Relaxed surfaces of Ag (Immm)

Miller indices refer to the conventional cell with roughly a = 2.9 Å, b = 20.1 Å, c = 28.4 Å. A slab's termination, or an adsorbate's site, needn't be the most stable one. Unless it was free, the lattice is the bulk crystal's, which may come from another functional.

A (101) slab (Ag180), relaxed in r2SCAN+rVV10 with the first 65 atoms held:
180
Lattice="17.3676 0 0 -5.8177 16.3642 0 0 0 25.4566" pbc="T T F"
Ag 2.77 1.382 10.875
Ag 4.529 3.746 10.883
Ag 6.22 6.1 10.886
Ag 7.886 8.46 10.886
Ag 9.537 10.842 10.883
Ag 11.175 13.291 10.875
Ag 7.829 1.451 11.293
Ag 9.508 3.791 11.296
Ag 11.163 6.136 11.296
Ag 12.805 8.502 11.293
Ag -2.915 10.829 11.294
Ag -1.295 13.172 11.291
Ag 0.369 15.483 11.294
Ag 12.894 1.466 11.715
Ag 14.488 3.724 11.715
Ag -1.273 6.069 11.711
Ag 0.363 8.459 11.707
Ag 2.022 10.831 11.705
Ag 3.701 13.188 11.707
Ag 5.405 15.531 11.711
Ag 1.94 3.763 12.114
Ag 3.632 6.161 12.114
Ag 5.297 8.52 12.114
Ag 6.961 10.878 12.114
Ag 8.654 13.276 12.114
Ag 5.189 1.508 12.518
Ag 6.893 3.851 12.522
Ag 8.572 6.208 12.523
Ag 10.23 8.58 12.522
Ag 11.867 10.97 12.518
Ag -3.894 13.315 12.514
Ag -2.3 15.573 12.514
Ag 10.224 1.556 12.935
Ag 11.889 3.867 12.938
Ag 13.509 6.21 12.935
Ag -2.211 8.537 12.935
Ag -0.569 10.903 12.933
Ag 1.086 13.248 12.933
Ag 2.765 15.588 12.935
Ag 1.056 6.197 13.346
Ag 2.708 8.579 13.343
Ag 4.373 10.939 13.343
Ag 6.065 13.293 13.346
Ag -0.582 3.748 13.353
Ag 7.824 15.657 13.353
Ag 2.531 1.551 13.742
Ag 4.29 3.915 13.75
Ag 9.298 11.011 13.75
Ag 10.936 13.46 13.742
Ag 5.981 6.268 13.752
Ag 7.647 8.629 13.752
Ag 7.59 1.62 14.16
Ag 9.268 3.959 14.162
Ag 10.924 6.305 14.162
Ag 12.566 8.671 14.16
Ag -3.154 10.998 14.16
Ag -1.534 13.341 14.157
Ag 0.13 15.652 14.16
Ag 12.655 1.635 14.581
Ag 14.249 3.893 14.581
Ag -1.512 6.238 14.577
Ag 0.124 8.628 14.573
Ag 1.783 11 14.572
Ag 3.462 13.357 14.573
Ag 5.166 15.7 14.577
Ag 10.701 1.226 7.317
Ag 12.348 3.543 7.335
Ag 13.979 5.871 7.317
Ag -1.76 8.233 7.295
Ag -0.118 10.586 7.291
Ag 1.536 12.929 7.291
Ag 3.203 15.265 7.295
Ag 1.567 5.893 7.641
Ag 3.2 8.247 7.628
Ag 4.851 10.587 7.628
Ag 6.522 12.913 7.641
Ag -0.084 3.571 7.727
Ag 8.157 15.247 7.727
Ag 4.817 3.605 8.049
Ag 6.493 5.92 8.041
Ag 8.147 8.263 8.041
Ag 9.767 10.618 8.049
Ag 3.172 1.287 8.12
Ag 11.4 12.944 8.12
Ag 8.067 1.311 8.391
Ag 9.719 3.646 8.388
Ag 11.37 5.985 8.388
Ag 13.017 8.325 8.391
Ag -2.71 10.677 8.407
Ag -1.067 13.011 8.434
Ag 0.582 15.341 8.407
Ag -1.019 5.937 8.807
Ag 0.624 8.297 8.78
Ag 2.275 10.653 8.777
Ag 3.942 12.997 8.78
Ag 5.615 15.336 8.807
Ag 13.119 1.288 8.869
Ag 14.731 3.572 8.869
Ag 2.221 3.629 9.218
Ag 3.904 5.998 9.178
Ag 5.558 8.335 9.172
Ag 7.207 10.676 9.178
Ag 8.874 13.056 9.218
Ag 5.493 1.342 9.616
Ag 7.166 3.682 9.605
Ag 8.829 6.026 9.606
Ag 10.481 8.378 9.605
Ag 12.125 10.739 9.616
Ag -3.634 13.111 9.652
Ag -2.021 15.397 9.652
Ag 10.455 1.386 10.097
Ag 12.119 3.705 10.097
Ag 13.746 6.049 10.097
Ag -1.968 8.369 10.082
Ag -0.324 10.725 10.084
Ag 1.336 13.077 10.084
Ag 3.005 15.415 10.082
Ag -0.334 3.591 10.51
Ag 1.312 6.039 10.48
Ag 2.958 8.411 10.473
Ag 4.616 10.759 10.473
Ag 6.299 13.105 10.48
Ag 8.054 15.475 10.51
Ag 1.702 3.952 14.978
Ag 3.389 6.344 14.98
Ag 5.047 8.696 14.985
Ag 6.708 11.046 14.98
Ag 8.396 13.437 14.978
Ag -4.136 13.485 15.323
Ag -2.542 15.744 15.323
Ag 4.969 1.68 15.365
Ag 6.651 4.029 15.384
Ag 8.329 6.38 15.385
Ag 9.981 8.748 15.384
Ag 11.631 11.12 15.365
Ag 9.948 1.735 15.842
Ag 11.609 4.064 15.834
Ag 13.248 6.409 15.842
Ag -0.819 11.081 15.837
Ag 0.835 13.424 15.837
Ag -2.469 8.73 15.851
Ag 2.497 15.766 15.851
Ag -0.804 4.001 16.231
Ag 7.51 15.781 16.231
Ag 0.812 6.414 16.286
Ag 2.45 8.77 16.283
Ag 4.107 11.118 16.283
Ag 5.778 13.451 16.286
Ag 2.35 1.776 16.596
Ag 10.664 13.555 16.596
Ag 4.066 4.119 16.673
Ag 5.729 6.457 16.683
Ag 7.386 8.803 16.683
Ag 9.03 11.153 16.673
Ag -3.361 11.14 17.045
Ag -1.729 13.478 17.015
Ag -0.073 15.8 17.045
Ag 7.38 1.777 17.06
Ag 9.048 4.114 17.061
Ag 10.705 6.461 17.061
Ag 12.348 8.816 17.06
Ag 12.348 1.818 17.319
Ag 13.973 4.121 17.319
Ag -1.761 6.453 17.386
Ag -0.138 8.831 17.406
Ag 1.519 11.186 17.404
Ag 3.183 13.536 17.406
Ag 4.879 15.862 17.386
Ag 1.525 4.191 17.785
Ag 3.166 6.536 17.834
Ag 4.804 8.867 17.83
Ag 6.452 11.191 17.834
Ag 8.112 13.524 17.785
Ag 4.754 1.845 18.15
Ag 11.404 11.267 18.15
Ag -4.323 13.59 18.064
Ag -2.703 15.885 18.064
Ag 6.446 4.188 18.187
Ag 8.112 6.532 18.187
Ag 9.764 8.888 18.187

A (123) slab (Ag180), relaxed in r2SCAN+rVV10:
180
Lattice="17.3676 0 0 6.2958 17.6582 0 0 0 24.7273" pbc="T T F"
Ag 9.494 9.48 7.33
Ag 9.256 1.933 7.388
Ag 15.139 4.455 7.355
Ag 3.605 6.93 7.408
Ag 15.372 12.011 7.362
Ag 9.638 17.101 7.449
Ag 21.225 14.57 7.456
Ag 10.191 4.578 7.687
Ag 16.054 7.1 7.688
Ag 4.524 9.614 7.705
Ag 10.408 12.145 7.652
Ag 16.271 14.679 7.715
Ag 4.213 2.098 7.847
Ag 11.103 7.253 7.994
Ag 16.967 9.762 8.027
Ag 5.439 12.305 8.017
Ag 11.26 14.835 8.008
Ag 17.16 17.358 8.047
Ag 5.192 4.721 8.083
Ag 11.883 2.367 8.33
Ag 6.203 7.406 8.341
Ag 12.082 9.94 8.303
Ag 17.691 4.899 8.433
Ag 17.942 12.461 8.357
Ag 6.428 15.015 8.403
Ag 12.206 17.54 8.373
Ag 6.856 2.549 8.733
Ag 12.783 5.057 8.675
Ag 7.116 10.107 8.672
Ag 12.976 12.641 8.664
Ag 18.617 7.545 8.755
Ag 18.848 15.176 8.753
Ag 8.053 12.784 9.029
Ag 13.49 0.177 9.118
Ag 7.825 5.2 9.07
Ag 13.699 7.72 9.052
Ag 19.541 10.223 9.104
Ag 13.871 15.311 9.056
Ag 8.746 7.84 9.45
Ag 8.466 0.289 9.49
Ag 14.438 2.811 9.474
Ag 2.831 5.252 9.549
Ag 14.601 10.365 9.467
Ag 20.457 12.902 9.511
Ag 8.93 15.451 9.505
Ag 9.467 2.999 9.922
Ag 15.375 5.454 9.903
Ag 3.822 8.017 9.942
Ag 9.684 10.554 9.883
Ag 15.534 13.078 9.918
Ag 21.464 15.74 9.929
Ag 3.421 0.515 10.001
Ag 10.456 5.664 10.269
Ag 16.279 8.161 10.289
Ag 4.78 10.723 10.279
Ag 10.632 13.232 10.256
Ag 16.472 15.769 10.303
Ag 4.431 3.155 10.396
Ag 11.385 8.345 10.627
Ag 5.723 13.449 10.633
Ag 11.536 15.929 10.645
Ag 11.133 0.79 10.659
Ag 5.477 5.803 10.679
Ag 17.227 10.843 10.668
Ag 6.129 0.952 11.05
Ag 12.143 3.44 11.025
Ag 6.452 8.493 11.017
Ag 12.307 11.021 11.015
Ag 6.679 16.225 10.986
Ag 17.928 5.814 11.102
Ag 18.149 13.538 11.057
Ag 7.122 3.612 11.429
Ag 13.068 6.114 11.396
Ag 7.373 11.194 11.383
Ag 13.218 13.702 11.407
Ag 19.108 16.243 11.425
Ag 18.862 8.568 11.462
Ag 13.844 1.245 11.733
Ag 8.112 6.271 11.777
Ag 13.965 8.793 11.796
Ag 19.804 11.297 11.811
Ag 8.305 13.872 11.77
Ag 14.122 16.382 11.8
Ag 14.839 3.869 12.127
Ag 8.775 1.39 12.177
Ag 3.113 6.323 12.198
Ag 9.05 8.953 12.152
Ag 14.889 11.468 12.18
Ag 20.752 14.023 12.169
Ag 9.202 16.568 12.185
Ag 15.656 6.542 12.542
Ag 9.97 11.641 12.547
Ag 21.746 16.786 12.529
Ag 3.724 1.582 12.601
Ag 9.787 4.061 12.55
Ag 4.106 9.086 12.558
Ag 15.809 14.157 12.576
Ag 10.737 6.728 12.927
Ag 5.054 11.812 12.916
Ag 10.894 14.317 12.931
Ag 4.719 4.206 12.995
Ag 16.554 9.237 12.957
Ag 16.747 16.838 12.951
Ag 11.44 1.839 13.299
Ag 5.75 6.866 13.302
Ag 11.641 9.408 13.321
Ag 17.485 11.916 13.344
Ag 5.996 14.541 13.265
Ag 11.791 16.996 13.332
Ag 6.93 17.296 13.626
Ag 6.419 2.011 13.702
Ag 12.434 4.499 13.677
Ag 18.179 6.884 13.741
Ag 6.709 9.571 13.671
Ag 12.552 12.089 13.712
Ag 18.406 14.617 13.71
Ag 19.382 17.306 14.049
Ag 7.43 4.661 14.069
Ag 13.322 7.18 14.082
Ag 19.135 9.661 14.094
Ag 7.632 12.266 14.059
Ag 13.473 14.765 14.1
Ag 14.131 2.296 14.331
Ag 8.387 7.34 14.425
Ag 20.079 12.386 14.449
Ag 8.579 14.948 14.438
Ag 14.227 9.878 14.472
Ag 14.403 17.446 14.459
Ag 15.142 4.936 14.727
Ag 9.096 2.452 14.805
Ag 3.395 7.37 14.798
Ag 9.324 10.031 14.809
Ag 15.175 12.556 14.845
Ag 21.037 15.092 14.785
Ag 9.483 17.655 14.824
Ag 15.731 0.199 15.179
Ag 10.097 5.162 15.237
Ag 15.928 7.658 15.222
Ag 4.401 10.208 15.216
Ag 4.125 2.64 15.254
Ag 10.258 12.744 15.26
Ag 16.112 15.27 15.278
Ag 5.073 5.275 15.61
Ag 5.317 12.887 15.623
Ag 10.738 0.251 15.657
Ag 10.987 7.798 15.672
Ag 16.805 10.325 15.698
Ag 11.159 15.389 15.675
Ag 11.707 2.903 15.994
Ag 6.011 7.934 15.974
Ag 6.241 15.564 15.972
Ag 5.779 0.394 16.053
Ag 11.882 10.469 16.064
Ag 17.743 13.002 16.055
Ag 0.872 0.552 16.294
Ag 18.43 8.094 16.325
Ag 6.68 3.085 16.397
Ag 12.652 5.569 16.354
Ag 6.916 10.648 16.37
Ag 12.777 13.169 16.424
Ag 18.655 15.704 16.386
Ag 13.37 0.73 16.644
Ag 7.698 5.752 16.681
Ag 13.599 8.274 16.719
Ag 19.419 10.805 16.71
Ag 7.892 13.348 16.7
Ag 13.755 15.856 16.733
Ag 14.35 3.353 16.88
Ag 8.372 0.873 17.04
Ag 8.587 8.43 17.013
Ag 20.334 13.496 17.023
Ag 8.804 16.009 17.04
Ag 14.451 10.965 17.076
Ag 9.307 3.518 17.339
Ag 15.221 6.008 17.279
Ag 3.634 8.539 17.271
Ag 21.253 16.18 17.319
Ag 3.423 0.997 17.373
Ag 9.486 11.098 17.365
Ag 15.364 13.629 17.398

A (121) slab (Ag180), relaxed in r2SCAN+rVV10 with the first 84 atoms held:
180
Lattice="17.3676 0 0 5.3397 17.0213 0 0 0 27.8403" pbc="T T F"
Ag 9.869 15.011 11.547
Ag 12.894 0.416 11.562
Ag 3.518 2.81 11.554
Ag 11.882 5.237 11.569
Ag 2.663 7.673 11.563
Ag 10.876 10.124 11.558
Ag 19.088 12.575 11.553
Ag 6.635 12.726 11.935
Ag 8.583 2.938 11.956
Ag 16.754 5.214 11.999
Ag 7.6 7.81 11.951
Ag 15.809 10.205 11.962
Ag 14.847 15.108 11.95
Ag 5.189 0.647 12.332
Ag 4.283 5.466 12.35
Ag 3.367 10.384 12.337
Ag 11.56 12.795 12.342
Ag 19.827 15.311 12.323
Ag 13.641 3.014 12.373
Ag 12.54 7.904 12.352
Ag 10.224 0.743 12.741
Ag 9.28 5.591 12.746
Ag 8.286 10.482 12.735
Ag 16.503 12.899 12.74
Ag 7.279 15.409 12.712
Ag 17.446 7.953 12.763
Ag 5.948 3.291 13.131
Ag 5.009 8.156 13.132
Ag 13.226 10.573 13.137
Ag 21.434 13.102 13.108
Ag 12.232 15.464 13.125
Ag 14.233 5.645 13.16
Ag 2.531 1.019 13.499
Ag 10.984 3.386 13.54
Ag 19.052 5.744 13.549
Ag 9.952 8.26 13.53
Ag 18.145 10.671 13.535
Ag 8.972 13.151 13.52
Ag 17.229 15.589 13.522
Ag 7.59 1.095 13.916
Ag 6.665 5.947 13.922
Ag 14.877 8.329 13.937
Ag 5.703 10.85 13.91
Ag 13.912 13.245 13.921
Ag 22.125 15.841 13.873
Ag 12.655 1.223 14.318
Ag 3.279 3.617 14.31
Ag 11.643 6.044 14.325
Ag 19.792 8.479 14.319
Ag 10.637 10.931 14.314
Ag 18.849 13.382 14.309
Ag 9.63 15.817 14.303
Ag 8.344 3.745 14.712
Ag 7.361 8.616 14.707
Ag 15.57 11.011 14.718
Ag 6.396 13.532 14.691
Ag 14.608 15.914 14.706
Ag 16.515 6.02 14.755
Ag 4.95 1.454 15.088
Ag 13.402 3.821 15.128
Ag 4.044 6.272 15.106
Ag 12.301 8.71 15.108
Ag 20.496 11.191 15.093
Ag 11.321 13.602 15.098
Ag 19.588 16.118 15.078
Ag 9.985 1.549 15.497
Ag 9.041 6.397 15.502
Ag 17.207 8.759 15.519
Ag 8.047 11.288 15.491
Ag 16.264 13.706 15.496
Ag 7.04 16.216 15.468
Ag 5.709 4.097 15.887
Ag 13.994 6.452 15.916
Ag 4.77 8.962 15.888
Ag 12.987 11.38 15.893
Ag 21.195 13.909 15.864
Ag 11.993 16.271 15.881
Ag 2.292 1.826 16.255
Ag 10.745 4.193 16.295
Ag 18.813 6.55 16.305
Ag 9.713 9.066 16.286
Ag 17.906 11.477 16.291
Ag 8.733 13.958 16.275
Ag 16.99 16.396 16.278
Ag 7.82 13.743 7.407
Ag 9.45 11.534 8.117
Ag 8.515 16.394 8.137
Ag 14.459 11.632 8.546
Ag 5.239 14.062 8.531
Ag 10.193 14.21 8.794
Ag 3.843 2.015 8.929
Ag 11.086 9.345 8.875
Ag 6.847 11.834 9.208
Ag 8.861 2.139 9.342
Ag 16.085 9.429 9.29
Ag 15.112 14.292 9.29
Ag 11.851 12.014 9.515
Ag 12.696 7.104 9.63
Ag 10.852 16.876 9.582
Ag 4.517 4.673 9.695
Ag 20.057 14.429 9.678
Ag 9.567 4.768 10.039
Ag 8.468 9.622 9.968
Ag 16.816 12.114 9.981
Ag 7.53 14.595 10.005
Ag 15.817 16.963 10.036
Ag 17.67 7.193 10.085
Ag 6.237 2.52 10.329
Ag 13.46 9.729 10.322
Ag 12.5 14.668 10.317
Ag 14.4 4.905 10.447
Ag 5.253 7.329 10.433
Ag 4.271 12.203 10.37
Ag 10.129 7.425 10.722
Ag 17.488 14.803 10.735
Ag 2.767 0.215 10.779
Ag 11.289 2.589 10.76
Ag 1.938 5.018 10.817
Ag 18.438 9.888 10.766
Ag 9.229 12.333 10.776
Ag 7.822 0.263 11.126
Ag 6.952 5.165 11.1
Ag 15.096 7.506 11.113
Ag 5.898 9.996 11.117
Ag 4.994 15.035 11.15
Ag 14.137 12.431 11.182
Ag 7.39 1.897 16.642
Ag 21.93 16.546 16.645
Ag 6.435 6.746 16.669
Ag 14.625 9.159 16.681
Ag 5.486 11.663 16.657
Ag 13.66 14.09 16.733
Ag 12.446 2.001 17.023
Ag 18.612 14.169 17.029
Ag 3.085 4.413 17.055
Ag 11.387 6.865 17.079
Ag 19.571 9.266 17.052
Ag 10.385 11.768 17.124
Ag 9.313 16.61 17.096
Ag 7.128 9.42 17.444
Ag 8.128 4.575 17.504
Ag 16.271 6.84 17.482
Ag 15.311 11.884 17.514
Ag 6.229 14.372 17.487
Ag 14.355 16.711 17.533
Ag 4.686 2.234 17.841
Ag 13.184 4.638 17.828
Ag 20.269 11.956 17.81
Ag 11.056 14.423 17.847
Ag 19.392 16.867 17.808
Ag 3.799 7.038 17.896
Ag 12.031 9.568 17.921
Ag 9.739 2.315 18.288
Ag 8.774 7.192 18.332
Ag 16.949 9.659 18.272
Ag 7.853 12.148 18.277
Ag 15.994 14.528 18.277
Ag 6.383 0.053 18.538
Ag 5.483 4.88 18.601
Ag 12.726 12.219 18.619
Ag 21.027 14.681 18.615
Ag 13.727 7.327 18.667
Ag 4.485 9.713 18.695
Ag 11.463 0.159 18.974
Ag 18.606 7.453 18.974
Ag 9.467 9.869 19.041
Ag 10.429 4.981 19.052
Ag 17.61 12.312 19.059
Ag 7.112 2.673 19.264
Ag 6.173 7.539 19.348
Ag 14.364 10.01 19.393
Ag 5.245 12.422 19.366
Ag 12.137 2.816 19.659
Ag 18.407 14.97 19.683
Ag 11.139 7.668 19.776
Ag 19.282 10.11 19.751
Ag 16.037 7.816 20.079
Ag 6.866 10.205 20.059
Ag 12.774 5.456 20.433
Ag 20.014 12.761 20.418

A (112) slab (Ag180), relaxed in r2SCAN+rVV10:
180
Lattice="17.3676 0 0 6.0568 16.7796 0 0 0 26.8585" pbc="T T F"
Ag 6.436 14.337 7.415
Ag 11.157 0 7.466
Ag 8.109 12.082 7.711
Ag 18.896 14.512 7.803
Ag 9.758 9.792 8.061
Ag 20.525 12.208 8.136
Ag 13.966 14.565 8.142
Ag 12.081 2.568 8.163
Ag 11.402 7.483 8.445
Ag 4.781 9.864 8.483
Ag 15.593 12.238 8.495
Ag 8.998 14.683 8.469
Ag 13.773 0.306 8.564
Ag 13.035 5.16 8.821
Ag 10.708 12.383 8.763
Ag 8.76 0.363 8.895
Ag 6.416 7.543 8.853
Ag 17.226 9.915 8.882
Ag 21.475 14.826 8.898
Ag 12.356 10.06 9.14
Ag 8.053 5.242 9.234
Ag 5.717 12.437 9.235
Ag 3.793 0.456 9.329
Ag 14.657 2.877 9.306
Ag 18.853 7.582 9.307
Ag 16.496 14.804 9.273
Ag 13.999 7.73 9.529
Ag 9.682 2.936 9.583
Ag 7.369 10.106 9.554
Ag 18.15 12.495 9.625
Ag 11.57 14.969 9.557
Ag 3.107 5.294 9.764
Ag 9.021 7.799 9.914
Ag 15.637 5.402 10.003
Ag 19.795 10.182 9.983
Ag 13.224 12.618 9.982
Ag 11.353 0.656 10.143
Ag 4.691 3.019 10.092
Ag 6.67 15.166 10.051
Ag 10.667 5.48 10.303
Ag 6.384 0.765 10.372
Ag 4.075 7.879 10.376
Ag 14.878 10.285 10.373
Ag 8.316 12.732 10.436
Ag 19.108 15.135 10.531
Ag 5.698 5.567 10.768
Ag 16.512 7.949 10.775
Ag 9.979 10.418 10.791
Ag 12.35 3.226 10.869
Ag 20.737 12.814 10.892
Ag 14.107 15.226 10.88
Ag 7.346 3.289 11.149
Ag 11.632 8.094 11.177
Ag 5.03 10.516 11.239
Ag 9.213 15.344 11.235
Ag 14.078 0.948 11.299
Ag 18.143 5.596 11.253
Ag 15.806 12.888 11.282
Ag 13.304 5.797 11.59
Ag 6.681 8.189 11.606
Ag 10.909 13.02 11.608
Ag 8.97 1.021 11.671
Ag 17.466 10.551 11.661
Ag 21.733 15.491 11.655
Ag 15.095 3.474 12.039
Ag 8.338 5.882 11.975
Ag 12.561 10.698 12.001
Ag 5.978 13.164 12.02
Ag 3.972 1.136 12.055
Ag 19.11 8.219 12.051
Ag 16.724 15.481 12.098
Ag 9.999 3.584 12.401
Ag 14.213 8.378 12.405
Ag 7.623 10.797 12.385
Ag 3.349 5.899 12.468
Ag 18.389 13.16 12.465
Ag 11.783 15.595 12.456
Ag 4.952 3.666 12.832
Ag 15.894 6.025 12.828
Ag 9.286 8.477 12.751
Ag 20.042 10.836 12.839
Ag 6.923 15.833 12.798
Ag 11.642 1.294 12.889
Ag 13.471 13.277 12.863
Ag 6.61 1.394 13.237
Ag 10.959 6.152 13.157
Ag 4.339 8.544 13.2
Ag 8.562 13.415 13.219
Ag 15.126 10.952 13.253
Ag 19.368 15.788 13.282
Ag 12.669 3.854 13.622
Ag 5.969 6.239 13.576
Ag 16.775 8.612 13.639
Ag 10.211 11.075 13.605
Ag 20.997 13.483 13.658
Ag 14.377 15.875 13.701
Ag 14.327 1.581 14.027
Ag 7.638 3.954 13.969
Ag 11.865 8.75 13.995
Ag 5.294 11.191 14.019
Ag 9.442 16.002 14.03
Ag 18.413 6.194 14.06
Ag 16.051 13.55 14.108
Ag 13.554 6.432 14.402
Ag 6.948 8.867 14.393
Ag 21.988 16.128 14.39
Ag 9.28 1.664 14.458
Ag 17.714 11.23 14.473
Ag 11.123 13.649 14.454
Ag 4.185 1.774 14.819
Ag 15.308 4.112 14.803
Ag 8.612 6.546 14.76
Ag 19.358 8.863 14.838
Ag 6.226 13.808 14.807
Ag 12.776 11.329 14.858
Ag 16.999 16.145 14.883
Ag 10.31 4.227 15.187
Ag 3.603 6.536 15.203
Ag 7.871 11.476 15.197
Ag 14.427 9.007 15.25
Ag 18.656 13.838 15.253
Ag 12.033 16.23 15.268
Ag 5.202 4.3 15.56
Ag 16.123 6.683 15.623
Ag 9.53 9.139 15.577
Ag 20.306 11.511 15.619
Ag 7.194 16.432 15.605
Ag 11.934 1.959 15.71
Ag 13.704 13.933 15.681
Ag 6.929 2.021 15.99
Ag 11.23 6.801 15.979
Ag 4.599 9.213 15.966
Ag 15.358 11.609 16.067
Ag 8.825 14.078 16.083
Ag 19.639 16.46 16.09
Ag 6.229 6.893 16.327
Ag 17.021 9.295 16.422
Ag 12.896 4.483 16.487
Ag 10.459 11.742 16.486
Ag 21.262 14.148 16.482
Ag 14.669 16.547 16.555
Ag 7.927 4.591 16.716
Ag 14.589 2.228 16.766
Ag 18.667 6.861 16.807
Ag 12.113 9.409 16.876
Ag 5.542 11.845 16.876
Ag 16.315 14.228 16.944
Ag 9.699 16.625 16.856
Ag 22.229 16.733 17.095
Ag 7.186 9.532 17.233
Ag 9.598 2.312 17.275
Ag 13.767 7.058 17.302
Ag 17.967 11.921 17.305
Ag 11.338 14.297 17.329
Ag 15.487 4.792 17.529
Ag 11.227 0.006 17.624
Ag 4.623 2.371 17.552
Ag 8.84 7.223 17.586
Ag 19.62 9.59 17.624
Ag 6.484 14.445 17.551
Ag 12.981 11.967 17.719
Ag 6.245 0.088 18.038
Ag 10.52 4.884 17.963
Ag 3.861 7.201 17.961
Ag 8.111 12.112 17.977
Ag 18.92 14.484 18.006
Ag 14.629 9.644 18.096
Ag 5.507 4.942 18.294
Ag 16.338 7.345 18.389
Ag 9.743 9.789 18.364
Ag 20.555 12.163 18.375
Ag 13.935 14.544 18.413
Ag 7.198 2.679 18.695
Ag 11.371 7.462 18.716
Ag 4.812 9.819 18.722
Ag 15.578 12.235 18.797
Ag 6.44 7.515 19.056
Ag 17.227 9.945 19.147
Ag 8.123 5.248 19.392
Ag 18.9 7.69 19.444
